Relaxed structures: Cd4As2S

Biaxial strain was applied to Cd4As2S in the (0001) plane. Positive strain is tensile. The atoms and the rest of the lattice relaxed, so that the only stress is the imposed one.

Cd4As2S (P3m1), -1% biaxial strain in the (0001) plane, relaxed in PBEsol (VASP):
{"group": "P3m1", "cell": {"a": 4.408, "c": 11.72}, "sites": [["As", "1b", "1/3", "2/3", 0.2154], ["As", "1c", "2/3", "1/3", 0.5049], ["Cd", "1b", "1/3", "2/3", 0.0051], ["Cd", "1b", "1/3", "2/3", 0.4892], ["Cd", "1c", "2/3", "1/3", 0.2577], ["Cd", "1c", "2/3", "1/3", 0.7274], ["S", "1b", "1/3", "2/3", 0.8003]]}

Cd4As2S (P3m1), -2% biaxial strain in the (0001) plane, relaxed in PBEsol (VASP):
{"group": "P3m1", "cell": {"a": 4.364, "c": 11.784}, "sites": [["As", "1b", "1/3", "2/3", 0.2141], ["As", "1c", "2/3", "1/3", 0.5062], ["Cd", "1b", "1/3", "2/3", 0.005], ["Cd", "1b", "1/3", "2/3", 0.4855], ["Cd", "1c", "2/3", "1/3", 0.2608], ["Cd", "1c", "2/3", "1/3", 0.7272], ["S", "1b", "1/3", "2/3", 0.8012]]}

Cd4As2S (P3m1), -3% biaxial strain in the (0001) plane, relaxed in PBEsol (VASP):
{"group": "P3m1", "cell": {"a": 4.319, "c": 11.858}, "sites": [["As", "1b", "1/3", "2/3", 0.2129], ["As", "1c", "2/3", "1/3", 0.508], ["Cd", "1b", "1/3", "2/3", 0.0051], ["Cd", "1b", "1/3", "2/3", 0.4798], ["Cd", "1c", "2/3", "1/3", 0.2642], ["Cd", "1c", "2/3", "1/3", 0.7275], ["S", "1b", "1/3", "2/3", 0.8024]]}

Cd4As2S (P3m1), -3% biaxial strain in the (0001) plane, other dimensions held, relaxed in PBEsol (VASP):
{"group": "P3m1", "cell": {"a": 4.319, "c": 11.662}, "sites": [["As", "1b", "1/3", "2/3", 0.2146], ["As", "1c", "2/3", "1/3", 0.5071], ["Cd", "1b", "1/3", "2/3", 0.0049], ["Cd", "1b", "1/3", "2/3", 0.4818], ["Cd", "1c", "2/3", "1/3", 0.2628], ["Cd", "1c", "2/3", "1/3", 0.7285], ["S", "1b", "1/3", "2/3", 0.8003]]}
